Relaxed point defects in IrAl5Te6Bi6O36 (P321)

Each is one defect in a periodic cell, named by the atoms that it adds and removes. Nearby atoms may have rearranged, and its site needn't be the most stable one. Unless it was free, the lattice is the bulk crystal's, which may come from another functional.

O in place of one Bi atom (Al5Bi5IrO37Te6, charge -1), loosely relaxed in r2SCAN:
54
Lattice="-4.4312 -7.6751 0 -8.8625 0 0 0 0 -10.0018" pbc="T T T"
Al -8.903 -5.154 -9.999
Te -2.905 -4.987 -9.984
Te -3.037 -0.014 -9.988
Ir -13.248 -7.631 -9.934
O -7.56 -6.052 -8.987
O -10.333 -5.579 -8.952
O -5.88 -3.254 -8.997
O -4.258 -0.984 -8.991
O -4.297 -5.897 -8.941
O -8.606 -3.549 -8.939
O -3.144 -3.401 -8.942
O -7.466 -0.811 -8.924
O -1.53 -0.693 -8.907
O -6.562 -0.387 -8.113
Bi -5.983 -5.131 -7.437
Bi -10.378 -2.645 -7.411
O -5.914 -7.025 -6.072
O -4.248 -4.204 -6.05
O -12.044 -6.696 -6.029
O -8.61 -6.706 -6.014
O -10.352 -4.455 -5.995
O -7.569 -4.151 -6.042
O -5.934 -2.005 -6.009
O -8.708 -1.641 -6.043
O -3.087 -1.646 -6.029
Al -7.382 -7.667 -5.036
Al -11.823 -5.167 -5.025
Te -8.847 -5.163 -5.001
Al -7.383 -2.57 -5.003
Te -4.466 -2.578 -5.037
Te -8.836 -0.006 -5.036
O -8.688 -3.545 -3.953
O -3.15 -3.543 -3.953
O -4.229 -0.971 -3.957
O -1.479 -0.619 -3.983
O -7.521 -6.072 -3.888
O -4.245 -6.087 -3.904
O -10.348 -5.789 -3.932
O -5.908 -3.246 -3.887
O -7.571 -0.989 -3.935
Bi -5.847 -5.138 -2.592
Bi -1.559 -2.573 -2.58
Bi -5.856 -0.013 -2.619
O -8.735 -6.717 -1.066
O -11.975 -6.648 -1.066
O -10.318 -4.4 -1.124
O -7.598 -4.268 -1.134
O -4.201 -4.068 -1.077
O -5.921 -1.92 -1.073
O -3.155 -1.58 -1.136
O -5.942 -7.007 -1.033
O -8.682 -1.704 -0.985
Te -7.331 -2.75 -0.093
Al -4.422 -2.506 -0.006

O in place of one Bi atom (Al5Bi5IrO37Te6, charge -3), loosely relaxed in r2SCAN:
54
Lattice="-4.4312 -7.6751 0 -8.8625 0 0 0 0 -10.0018" pbc="T T T"
Ir -4.453 -7.651 -9.99
Te -11.713 -5.049 -9.965
Te -3.044 -0.018 -9.994
Al -8.853 -5.11 -9.949
O -7.542 -6.067 -8.96
O -4.289 -5.907 -8.954
O -3.091 -3.413 -8.985
O -5.788 -3.329 -9.031
O -4.251 -1.023 -9.026
O -1.568 -0.744 -8.954
O -10.277 -5.491 -8.869
O -8.613 -3.565 -8.866
O -7.663 -0.849 -8.699
O -6.572 -0.207 -8.254
Bi -5.929 -5.093 -7.488
Bi -10.306 -2.663 -7.486
O -4.233 -4.193 -6.071
O -5.901 -7.026 -6.047
O -12.031 -6.67 -5.983
O -8.602 -6.694 -5.991
O -10.337 -4.435 -5.969
O -7.564 -4.142 -6.036
O -5.924 -2.002 -6.037
O -8.702 -1.635 -6
O -3.077 -1.628 -6.032
Te -4.45 -2.556 -5.053
Te -13.26 -7.661 -5.01
Al -7.37 -7.673 -5.021
Al -11.814 -5.14 -4.985
Te -8.839 -5.148 -4.981
Al -7.366 -2.56 -5
O -3.174 -3.537 -3.966
O -4.218 -0.963 -3.955
O -1.466 -0.618 -3.955
O -7.516 -6.07 -3.872
O -4.253 -6.074 -3.861
O -10.334 -5.751 -3.898
O -8.635 -3.539 -3.917
O -5.898 -3.217 -3.908
O -7.562 -0.982 -3.918
Bi -5.869 -5.089 -2.526
Bi -1.505 -2.552 -2.523
Bi -5.853 -0.043 -2.522
O -5.82 -1.973 -1.157
O -3.13 -1.582 -1.17
O -6.037 -6.962 -1.103
O -10.272 -4.404 -1.09
O -4.135 -4.134 -1.097
O -8.759 -1.667 -1.107
O -11.824 -6.702 -1.002
O -8.762 -6.695 -1.031
O -7.575 -4.21 -1.045
Al -4.384 -2.546 -0.053
Te -7.318 -2.63 -0.016

O in place of one Bi atom (Al5Bi5IrO37Te6, charge -5), loosely relaxed in r2SCAN:
54
Lattice="-4.4312 -7.6751 0 -8.8625 0 0 0 0 -10.0018" pbc="T T T"
Te -7.359 -2.543 -9.884
O -2.967 -3.391 -9.05
O -4.268 -1.023 -9.063
O -7.539 -6.088 -8.975
O -4.28 -5.807 -9.001
O -10.287 -5.726 -9.002
O -5.702 -3.359 -9.016
O -8.662 -3.728 -8.876
O -1.541 -0.638 -8.916
O -7.45 -0.315 -8.671
O -7.869 -1.558 -8.017
Bi -5.899 -5.05 -7.54
Bi -10.047 -2.505 -7.538
O -4.232 -4.171 -6.143
O -5.865 -7.038 -6.013
O -12.012 -6.698 -5.96
O -8.562 -6.663 -6.006
O -10.293 -4.401 -6.015
O -7.562 -4.084 -6.039
O -5.924 -1.935 -6.016
O -3.068 -1.573 -6.04
O -8.809 -1.671 -5.731
Te -4.42 -2.533 -5.09
Al -7.355 -7.64 -5.004
Al -11.787 -5.117 -5.025
Te -8.831 -5.124 -4.983
Te -4.395 -7.613 -4.911
Al -7.344 -2.538 -4.946
O -3.181 -3.53 -4.037
O -4.194 -0.955 -3.957
O -7.503 -6.042 -3.879
O -4.246 -6.004 -3.867
O -10.323 -5.712 -3.941
O -8.549 -3.568 -3.859
O -5.875 -3.206 -3.946
O -1.482 -0.52 -3.854
O -7.538 -0.952 -3.84
Bi -5.934 -4.995 -2.457
Bi -1.461 -2.5 -2.508
Bi -5.81 -0.153 -2.454
O -5.633 -2.006 -1.317
O -4.085 -4.114 -1.154
O -3.049 -1.585 -1.152
O -6.053 -6.97 -1.143
O -8.714 -6.722 -1.073
O -11.864 -6.641 -1.102
O -10.215 -4.409 -1.125
O -8.964 -1.629 -1.108
O -7.542 -4.224 -1.01
Al -4.351 -2.559 -0.094
Ir -4.438 -7.556 -0.002
Al -8.835 -5.152 -0.001
Te -11.666 -5.024 -0.021
Te -3.022 -0.023 -0.001

O in place of one Bi atom (Al5Bi5IrO37Te6, charge -2, atomic moments summing to 0.9 μB), loosely relaxed in r2SCAN:
54
Lattice="-4.4312 -7.6751 0 -8.8625 0 0 0 0 -10.0018" pbc="T T T"
Ir -4.448 -7.632 -9.998
Al -8.884 -5.131 -9.982
Te -11.752 -5.02 -9.99
Te -3.049 -0.019 -9.991
O -7.557 -6.054 -8.976
O -4.313 -5.897 -8.977
O -3.129 -3.418 -8.961
O -5.861 -3.279 -9.011
O -4.262 -1.005 -9.008
O -10.317 -5.565 -8.928
O -8.615 -3.537 -8.925
O -7.531 -0.916 -8.904
O -1.559 -0.727 -8.939
O -6.555 -0.424 -8.12
Bi -5.956 -5.127 -7.463
Bi -10.372 -2.63 -7.45
O -5.914 -7.031 -6.066
O -4.248 -4.194 -6.05
O -12.043 -6.682 -6.017
O -8.61 -6.701 -6.006
O -10.352 -4.445 -5.985
O -7.568 -4.147 -6.04
O -5.932 -2 -6.017
O -8.709 -1.638 -6.03
O -3.087 -1.64 -6.034
Te -13.266 -7.67 -5.029
Al -7.381 -7.671 -5.026
Al -11.823 -5.152 -5.008
Te -8.851 -5.154 -4.998
Al -7.379 -2.566 -4.998
Te -4.465 -2.56 -5.034
O -3.159 -3.538 -3.957
O -4.222 -0.965 -3.952
O -1.475 -0.619 -3.974
O -7.527 -6.07 -3.887
O -4.251 -6.082 -3.891
O -10.346 -5.771 -3.916
O -8.675 -3.538 -3.94
O -5.909 -3.227 -3.889
O -7.579 -0.985 -3.926
Bi -10.304 -7.674 -2.566
Bi -5.857 -5.123 -2.559
Bi -1.543 -2.565 -2.554
O -3.162 -1.585 -1.156
O -6.013 -6.999 -1.095
O -11.88 -6.659 -1.06
O -10.298 -4.39 -1.107
O -7.58 -4.245 -1.098
O -4.184 -4.094 -1.095
O -5.905 -1.94 -1.089
O -8.759 -6.705 -1.05
O -8.688 -1.715 -1.032
Te -7.33 -2.703 -0.062
Al -4.41 -2.53 -0.028

O in place of one Bi atom (Al5Bi5IrO37Te6, charge -4, atomic moments summing to 0.9 μB), loosely relaxed in r2SCAN:
54
Lattice="-4.4312 -7.6751 0 -8.8625 0 0 0 0 -10.0018" pbc="T T T"
Ir -4.409 -7.575 -9.975
Al -8.832 -5.136 -9.988
Te -7.332 -2.557 -9.967
Te -3.013 -0.023 -10
O -4.311 -5.791 -9.055
O -5.716 -3.369 -9.053
O -4.275 -1.012 -9.066
O -7.529 -6.082 -8.981
O -10.298 -5.704 -8.999
O -2.979 -3.392 -9.045
O -8.632 -3.688 -8.87
O -1.53 -0.667 -8.914
O -7.587 -0.205 -8.512
O -7.775 -1.431 -7.927
Bi -5.922 -5.036 -7.53
Bi -10.112 -2.587 -7.515
O -4.226 -4.181 -6.14
O -5.865 -7.034 -6.021
O -12.011 -6.704 -5.955
O -8.565 -6.671 -6.007
O -10.298 -4.419 -6.009
O -7.563 -4.093 -6.037
O -5.922 -1.957 -6.015
O -3.062 -1.593 -6.047
O -8.81 -1.685 -5.756
Te -4.419 -2.547 -5.091
Al -7.352 -7.65 -5.017
Al -11.791 -5.128 -5.022
Te -8.824 -5.136 -4.98
Te -13.261 -7.63 -4.928
Al -7.346 -2.546 -4.942
O -3.173 -3.539 -4.033
O -4.194 -0.964 -3.965
O -7.495 -6.05 -3.879
O -4.249 -6.015 -3.866
O -10.321 -5.733 -3.936
O -8.567 -3.571 -3.863
O -5.872 -3.222 -3.936
O -1.48 -0.534 -3.866
O -7.532 -0.954 -3.85
Bi -5.894 -5.019 -2.501
Bi -1.475 -2.508 -2.52
Bi -5.798 -0.119 -2.493
O -5.709 -2.014 -1.281
O -4.066 -4.09 -1.179
O -3.075 -1.572 -1.164
O -5.996 -6.99 -1.115
O -11.861 -6.658 -1.095
O -8.685 -6.699 -1.077
O -10.208 -4.41 -1.129
O -8.932 -1.646 -1.113
O -7.544 -4.179 -1.023
Al -4.358 -2.553 -0.091
Te -11.67 -5.014 -0.04

O in place of one Te atom (Al5Bi6IrO37Te5, charge -2, atomic moments summing to 1.8 μB), loosely relaxed in r2SCAN:
54
Lattice="-4.4312 -7.6751 0 -8.8625 0 0 0 0 -10.0018" pbc="T T T"
Te -7.302 -2.641 -9.881
Ir -8.877 -0.045 -9.943
O -7.719 -7.579 -9.439
O -4.341 -5.941 -8.959
O -10.388 -5.691 -8.971
O -3.134 -3.404 -9.025
O -5.778 -3.166 -8.856
O -4.271 -0.864 -8.92
O -7.899 -6.297 -8.843
O -8.565 -3.661 -8.829
O -7.427 -0.992 -8.849
O -1.178 -0.765 -8.715
Bi -10.284 -7.564 -7.464
Bi -5.995 -5.114 -7.455
Bi -10.285 -2.62 -7.501
O -3.13 -1.614 -6.165
O -5.878 -7.021 -6.113
O -12.007 -6.71 -6.082
O -8.636 -6.687 -6.093
O -10.339 -4.539 -6.053
O -4.291 -4.205 -6.13
O -7.56 -4.143 -6.055
O -5.919 -1.875 -6.115
O -8.698 -1.635 -6.076
Te -4.446 -2.563 -5.08
Al -2.929 -0.001 -5.107
Al -11.815 -5.147 -4.997
Te -8.859 -5.114 -4.954
Al -7.391 -2.551 -4.973
Te -8.846 -0.018 -5.004
O -3.125 -3.514 -4.051
O -4.186 -0.944 -4.082
O -7.528 -6.124 -4.023
O -4.267 -6.066 -3.987
O -10.342 -5.822 -3.967
O -5.889 -3.168 -4.008
O -7.588 -0.971 -3.98
O -1.519 -0.617 -4.036
O -8.641 -3.545 -3.938
Bi -9.965 -7.674 -2.375
Bi -5.983 -5.29 -2.393
Bi -1.753 -2.362 -2.394
O -8.746 -6.352 -1.418
O -3.407 -1.666 -1.367
O -5.682 -7.101 -1.256
O -4.319 -4.189 -1.084
O -11.884 -6.71 -1.019
O -10.379 -4.291 -1.019
O -5.944 -1.934 -0.99
O -7.457 -4.233 -0.904
O -8.741 -1.777 -0.9
Al -8.885 -5.191 -0.099
Al -4.375 -2.444 -0.094
Te -2.971 -5.033 -0.036

O in place of one Te atom (Al5Bi6IrO37Te5, charge -4, atomic moments summing to 1.8 μB), loosely relaxed in r2SCAN:
54
Lattice="-4.4312 -7.6751 0 -8.8625 0 0 0 0 -10.0018" pbc="T T T"
Ir -13.23 -7.659 -9.985
Al -8.806 -5.225 -9.98
Te -7.372 -2.632 -9.951
O -4.269 -5.895 -9.052
O -10.394 -5.715 -9.053
O -3.161 -3.47 -9.134
O -5.924 -3.351 -8.971
O -7.253 -0.927 -9.006
O -8.759 -3.425 -8.946
O -4.431 -1.218 -8.869
O -2.999 -0.902 -8.709
O -7.897 -5.909 -8.603
O -0.855 -0.536 -8.531
Bi -10.075 -7.526 -7.582
Bi -6.208 -5.266 -7.597
Bi -1.714 -2.401 -7.638
O -11.997 -6.717 -6.088
O -10.341 -4.541 -6.061
O -4.196 -4.141 -6.091
O -5.914 -1.863 -6.082
O -8.73 -1.633 -6.053
O -3.156 -1.579 -6.051
O -5.929 -7.064 -6.045
O -8.633 -6.715 -6.001
O -7.554 -4.169 -6.034
Al -7.364 -7.672 -5.01
Al -11.813 -5.136 -5.019
Te -8.893 -5.089 -4.952
Te -4.463 -2.588 -5.046
Al -7.404 -2.535 -4.998
Te -8.83 -0.015 -5.018
O -4.276 -6.052 -3.997
O -3.122 -3.51 -3.973
O -5.917 -3.18 -3.98
O -7.58 -0.965 -3.966
O -4.18 -0.97 -4.013
O -1.499 -0.578 -3.95
O -7.592 -6.112 -3.941
O -10.349 -5.793 -3.933
O -8.66 -3.515 -3.94
Bi -6.001 -5.284 -2.401
Bi -1.802 -2.362 -2.43
Bi -5.439 -0.06 -2.308
O -3.505 -1.665 -1.422
O -11.889 -6.695 -1.184
O -8.691 -6.49 -1.202
O -4.305 -4.207 -1.19
O -5.738 -7.018 -1.149
O -10.365 -4.319 -1.127
O -5.978 -2.042 -1.089
O -7.561 -4.22 -0.977
O -8.739 -1.68 -0.985
Te -2.935 -5.054 -0.155
Al -4.438 -2.546 -0.165

O in place of one Te atom (Al5Bi6IrO37Te5, charge -6), loosely relaxed in r2SCAN:
54
Lattice="-4.4312 -7.6751 0 -8.8625 0 0 0 0 -10.0018" pbc="T T T"
Ir -4.449 -7.671 -9.993
Te -11.764 -5.065 -9.956
Al -8.877 -5.094 -9.922
O -4.348 -0.98 -9.068
O -4.328 -5.884 -8.96
O -3.187 -3.392 -8.982
O -5.842 -3.185 -9.02
O -7.379 -0.978 -8.992
O -1.618 -0.813 -9.002
O -7.664 -6.11 -8.909
O -8.633 -3.542 -8.864
O -10.351 -5.658 -8.844
Bi -5.72 -4.522 -7.206
Bi -2.049 -2.685 -7.196
Bi -5.547 -0.44 -7.23
O -3.365 -1.181 -6.46
O -6.107 -2.313 -6.384
O -3.81 -4.195 -6.314
O -5.848 -6.951 -6.226
O -8.752 -1.718 -6.159
O -11.873 -6.847 -6.122
O -8.659 -6.591 -6.018
O -7.66 -4.168 -5.968
O -10.337 -4.49 -5.796
Al -7.34 -7.61 -5.198
Te -8.864 -0.087 -5.232
Al -11.839 -5.197 -5.018
Al -7.344 -2.598 -5.04
Te -8.829 -5.123 -4.827
O -4.315 -6.209 -4.162
O -1.509 -0.738 -4.226
O -7.552 -0.973 -4.109
O -7.376 -6.004 -3.973
O -10.239 -6.009 -3.874
O -8.829 -3.504 -3.859
O -6.181 -3.188 -3.856
O -4.143 -0.593 -3.947
O -3.823 -2.028 -3.811
O -3.224 -4.222 -3.527
Bi -5.524 -4.783 -2.781
Bi -1.992 -2.645 -2.759
Bi -5.849 -0.173 -2.569
O -6.01 -6.946 -1.084
O -11.889 -6.662 -1.059
O -5.932 -2.046 -1.131
O -8.727 -1.702 -1.074
O -3.294 -1.506 -1.144
O -8.813 -6.693 -1.04
O -10.312 -4.394 -0.977
O -7.555 -4.241 -1.002
O -4.147 -4.048 -1.044
Al -4.463 -2.521 -0.087
Te -7.445 -7.616 -0.023
Te -7.43 -2.631 -0.013

O in place of one Te atom (Al5Bi6IrO37Te5, charge -8), loosely relaxed in r2SCAN:
54
Lattice="-4.4312 -7.6751 0 -8.8625 0 0 0 0 -10.0018" pbc="T T T"
Al -8.876 -5.059 -9.94
Te -7.41 -2.618 -9.936
Ir -8.859 -0.014 -9.949
O -3.177 -3.298 -9.061
O -4.322 -0.887 -9.072
O -5.798 -3.193 -8.994
O -1.622 -0.72 -8.956
O -7.619 -6.023 -8.882
O -10.303 -5.676 -8.872
O -7.434 -1.013 -8.862
O -8.645 -3.54 -8.841
O -4.509 -6.06 -8.644
Bi -5.695 -4.855 -7.361
Bi -2.168 -2.752 -7.228
Bi -5.57 -0.375 -7.222
O -3.381 -1.173 -6.51
O -3.814 -4.28 -6.4
O -5.878 -6.994 -6.246
O -6.093 -2.132 -6.248
O -11.888 -6.913 -6.129
O -8.769 -1.754 -6.128
O -8.618 -6.563 -6.05
O -7.618 -4.151 -5.856
O -10.322 -4.548 -5.837
Al -7.354 -7.628 -5.213
Te -8.904 -0.128 -5.227
Al -11.82 -5.281 -5.084
Al -7.307 -2.568 -5.026
Te -8.834 -5.136 -4.797
O -4.356 -6.214 -4.239
O -1.533 -0.742 -4.227
O -7.407 -6.039 -3.956
O -7.647 -0.982 -4.049
O -4.102 -0.643 -4.022
O -10.278 -6.09 -3.946
O -3.795 -2.072 -3.921
O -8.932 -3.567 -3.773
O -6.254 -3.014 -3.663
O -3.233 -4.28 -3.626
Bi -5.409 -4.664 -2.764
Bi -2.083 -2.72 -2.688
Bi -5.929 -0.334 -2.617
O -4.126 -3.643 -1.348
O -11.764 -6.989 -1.237
O -3.262 -1.351 -1.161
O -5.934 -6.874 -1.044
O -8.751 -6.609 -1.037
O -10.248 -4.395 -1.016
O -7.479 -4.198 -0.961
O -5.965 -1.895 -0.984
O -8.69 -1.71 -1.039
Al -4.425 -2.423 -0.087
Te -7.417 -7.52 -0.022
Te -11.761 -5.19 -0.04

O in place of one Te atom (Al5Bi6IrO37Te5, charge -3, atomic moments summing to 0.9 μB), loosely relaxed in r2SCAN:
54
Lattice="-4.4312 -7.6751 0 -8.8625 0 0 0 0 -10.0018" pbc="T T T"
Te -7.32 -2.642 -9.878
Ir -8.848 -0.015 -9.932
O -7.764 -7.597 -9.49
O -3.134 -3.381 -9.052
O -10.377 -5.685 -8.984
O -7.904 -6.317 -8.86
O -4.295 -5.913 -8.921
O -5.786 -3.186 -8.871
O -4.31 -0.886 -8.929
O -8.543 -3.689 -8.81
O -7.411 -0.991 -8.845
O -1.19 -0.755 -8.658
Bi -10.281 -2.556 -7.571
Bi -10.27 -7.556 -7.485
Bi -6.007 -5.162 -7.489
O -3.137 -1.6 -6.17
O -5.873 -7.011 -6.09
O -12.003 -6.717 -6.075
O -8.62 -6.693 -6.098
O -4.291 -4.211 -6.13
O -5.916 -1.87 -6.123
O -8.685 -1.629 -6.068
O -10.334 -4.578 -6.046
O -7.547 -4.155 -6.046
Te -4.441 -2.566 -5.088
Al -2.928 -0.004 -5.103
Al -11.807 -5.149 -4.998
Te -8.862 -5.119 -4.957
Al -7.386 -2.556 -4.977
Te -8.834 -0.02 -4.999
O -3.115 -3.511 -4.056
O -4.184 -0.946 -4.084
O -7.539 -6.135 -4.019
O -4.251 -6.074 -3.976
O -10.339 -5.834 -3.952
O -5.883 -3.154 -4.013
O -7.587 -0.98 -3.964
O -1.514 -0.617 -4.031
O -8.642 -3.548 -3.937
Bi -9.969 -7.669 -2.376
Bi -5.993 -5.319 -2.361
Bi -1.738 -2.336 -2.361
O -8.757 -6.318 -1.448
O -3.436 -1.665 -1.384
O -5.721 -7.073 -1.21
O -4.327 -4.188 -1.094
O -11.857 -6.695 -1.033
O -10.375 -4.271 -1.017
O -5.965 -1.94 -0.996
O -7.459 -4.237 -0.903
O -8.766 -1.802 -0.868
Al -8.879 -5.194 -0.096
Al -4.396 -2.446 -0.103
Te -2.97 -5.021 -0.043

O in place of one Te atom (Al5Bi6IrO37Te5, charge -5, atomic moments summing to 0.9 μB), loosely relaxed in r2SCAN:
54
Lattice="-4.4312 -7.6751 0 -8.8625 0 0 0 0 -10.0018" pbc="T T T"
Ir -13.229 -7.628 -9.982
Al -8.817 -5.224 -9.968
Te -7.402 -2.631 -9.934
O -3.145 -3.445 -9.202
O -4.255 -5.855 -9.06
O -10.404 -5.71 -9.064
O -5.933 -3.381 -8.993
O -7.282 -0.938 -8.968
O -8.757 -3.457 -8.917
O -4.482 -1.238 -8.9
O -3.049 -0.876 -8.742
O -7.94 -5.943 -8.586
O -0.914 -0.381 -8.422
Bi -1.685 -2.29 -7.708
Bi -10.058 -7.512 -7.611
Bi -6.177 -5.394 -7.649
O -11.994 -6.718 -6.082
O -10.324 -4.552 -6.065
O -4.193 -4.153 -6.095
O -5.901 -1.857 -6.094
O -3.142 -1.56 -6.061
O -5.928 -7.039 -5.98
O -8.622 -6.724 -5.994
O -7.525 -4.19 -6.02
O -8.717 -1.627 -6.032
Te -4.445 -2.587 -5.064
Al -11.795 -5.131 -5.022
Te -8.881 -5.089 -4.958
Al -7.386 -2.545 -5.001
Te -8.812 -0.015 -4.997
Al -2.932 0 -4.989
O -4.252 -6.055 -3.98
O -3.099 -3.501 -3.992
O -5.897 -3.165 -3.991
O -7.559 -0.971 -3.955
O -4.171 -0.981 -4.016
O -7.612 -6.131 -3.917
O -10.341 -5.792 -3.933
O -8.648 -3.516 -3.934
O -1.486 -0.587 -3.933
Bi -6.022 -5.299 -2.377
Bi -1.793 -2.338 -2.395
Bi -5.435 -0.068 -2.292
O -3.546 -1.663 -1.441
O -5.751 -7.031 -1.176
O -11.838 -6.706 -1.2
O -8.692 -6.494 -1.185
O -4.31 -4.215 -1.233
O -10.352 -4.323 -1.147
O -6.014 -2.04 -1.087
O -7.566 -4.236 -0.955
O -8.777 -1.73 -0.959
Te -2.934 -5.051 -0.187
Al -4.469 -2.568 -0.185

O in place of one Te atom (Al5Bi6IrO37Te5, charge +1, atomic moments summing to 2.7 μB), loosely relaxed in r2SCAN:
54
Lattice="-4.4312 -7.6751 0 -8.8625 0 0 0 0 -10.0018" pbc="T T T"
Ir -4.547 -7.674 -9.995
Te -11.741 -5.077 -10
O -3.592 -0.002 -9.986
Al -8.78 -5.116 -9.825
O -4.395 -0.869 -9.225
O -3.103 -3.443 -9.027
O -5.799 -3.154 -8.988
O -7.468 -0.945 -8.985
O -4.25 -6.051 -8.91
O -8.632 -3.446 -8.894
O -10.352 -5.672 -8.813
O -1.336 -0.687 -8.824
O -7.598 -5.922 -8.703
Bi -6.067 -5.106 -7.521
Bi -10.328 -2.608 -7.456
Bi -10.305 -7.575 -7.411
O -5.913 -7.004 -6.051
O -11.963 -6.727 -6.055
O -4.211 -4.174 -6.072
O -5.917 -1.906 -6.081
O -3.135 -1.566 -6.104
O -8.686 -6.713 -6.009
O -10.315 -4.481 -6.028
O -7.541 -4.165 -6.025
O -8.676 -1.611 -6.034
Te -4.42 -2.564 -5.067
Al -7.375 -7.671 -5.005
Al -11.803 -5.119 -5.004
Al -7.373 -2.558 -4.999
Te -0.004 0.001 -5.001
Te -8.852 -5.109 -4.94
O -4.24 -6.067 -3.965
O -3.104 -3.503 -3.988
O -5.885 -3.189 -3.977
O -4.257 -0.959 -4.008
O -7.526 -0.946 -3.951
O -7.565 -6.104 -3.905
O -10.352 -5.768 -3.928
O -8.635 -3.51 -3.93
O -1.488 -0.659 -3.949
Bi -5.902 -5.063 -2.556
Bi -5.865 -0.095 -2.59
Bi -1.635 -2.556 -2.479
O -3.187 -1.752 -1.322
O -5.766 -6.977 -1.155
O -5.922 -2.002 -1.191
O -4.222 -4.244 -1.096
O -8.709 -1.636 -1.069
O -11.908 -6.736 -1.012
O -10.231 -4.519 -1.012
O -7.54 -4.219 -0.987
O -8.822 -6.811 -0.77
Al -4.353 -2.559 -0.188
Te -7.311 -2.597 0.001

Al in place of one O atom (Al6Bi6IrO35Te6, charge +1), loosely relaxed in r2SCAN:
54
Lattice="-4.4312 -7.6751 0 -8.8625 0 0 0 0 -10.0018" pbc="T T T"
Te -7.31 -2.642 -9.995
Al -4.392 -2.562 -9.984
Ir -4.455 -7.673 -9.902
Al -8.845 -5.149 -9.932
Te -2.91 -5.026 -9.893
O -7.643 -6.286 -8.876
O -3.109 -3.426 -8.892
O -5.82 -3.197 -8.903
O -4.201 -0.929 -8.933
O -1.703 -0.701 -8.869
O -4.231 -5.972 -8.823
O -10.309 -5.655 -8.77
O -8.434 -3.693 -8.813
O -7.528 -1.011 -8.816
Al -3.022 -0.366 -7.6
Bi -10.6 -7.599 -7.469
Bi -6.038 -4.927 -7.421
Bi -10.053 -2.883 -7.423
O -3.191 -1.767 -6.424
O -7.117 -6.968 -6.29
O -5.972 -1.897 -6.188
O -7.59 -4.049 -6.095
O -8.646 -1.641 -6.128
O -4.376 -4.213 -5.99
O -11.732 -6.617 -5.913
O -10.453 -4.28 -5.856
Te -4.474 -7.596 -5.07
Te -4.487 -2.481 -5.148
Al -7.429 -2.514 -5.037
Te -8.881 -5.171 -4.944
Al -2.987 -5.019 -4.856
Al -7.294 -7.585 -4.601
O -4.37 -0.774 -4.26
O -3.234 -3.331 -3.98
O -5.932 -3.038 -4.008
O -7.645 -0.909 -4.001
O -8.605 -3.539 -3.934
O -1.525 -0.815 -3.904
O -4.161 -5.999 -3.781
O -7.4 -6.047 -3.72
O -10.448 -5.495 -3.64
Bi -10.548 -7.516 -2.592
Bi -5.789 -4.925 -2.584
Bi -10.3 -2.72 -2.596
O -3.205 -1.608 -1.168
O -5.934 -6.918 -1.108
O -8.807 -6.665 -1.09
O -7.525 -4.244 -0.992
O -4.163 -4.123 -1.02
O -5.882 -1.92 -1.012
O -11.856 -6.726 -0.908
O -10.269 -4.433 -0.897
O -8.749 -1.761 -0.937
Te -7.457 -7.657 -0.267

Al in place of one O atom (Al6Bi6IrO35Te6, charge +3), loosely relaxed in r2SCAN:
54
Lattice="-4.4312 -7.6751 0 -8.8625 0 0 0 0 -10.0018" pbc="T T T"
Te -7.326 -7.646 -9.974
O -8.626 -3.52 -8.956
O -7.57 -6.075 -8.902
O -10.253 -5.74 -8.925
O -3.163 -3.591 -8.932
O -5.879 -3.031 -8.931
O -4.182 -0.955 -8.928
O -4.176 -6.231 -8.799
O -1.401 -0.72 -8.741
Bi -10.059 -7.662 -7.511
Al -4.583 -7.562 -7.49
Bi -6.087 -4.738 -7.548
Bi -10.414 -2.879 -7.521
O -8.685 -1.407 -6.311
O -5.819 -7.067 -6.179
O -12.161 -6.773 -6.209
O -8.626 -6.755 -6.14
O -10.381 -4.652 -6.131
O -4.269 -4.187 -6.147
O -7.682 -4.084 -6.15
O -5.905 -1.948 -6.128
O -3.13 -1.634 -6.128
Al -2.994 -5.162 -5.075
Al -7.379 -2.561 -5.069
Te -4.426 -2.597 -5.064
Al -2.933 -0.048 -5.09
Te -8.883 -5.145 -5.014
Te -8.859 -0.014 -4.85
O -7.52 -6.082 -4.068
O -8.741 -3.488 -4.058
O -10.354 -5.838 -4.021
O -3.168 -3.599 -4.037
O -5.934 -3.237 -4.025
O -7.534 -1.026 -4.012
O -4.207 -0.992 -4.011
O -1.519 -0.66 -3.976
O -4.204 -6.078 -3.936
Bi -5.915 -5.002 -2.483
Bi -1.566 -2.666 -2.529
Bi -5.717 -0.057 -2.523
O -8.733 -1.776 -1.355
O -11.819 -6.791 -1.061
O -8.591 -6.711 -1.075
O -10.286 -4.492 -1.055
O -5.794 -1.958 -1.143
O -4.227 -4.223 -1.017
O -7.463 -4.144 -1.013
O -3.032 -1.614 -0.964
O -5.821 -6.959 -0.939
Te -7.389 -2.444 -0.069
Te -11.739 -5.167 -0.005
Al -8.786 -5.09 -0.014
Al -4.39 -2.566 -0.019
Ir -8.677 -0.23 -0.001
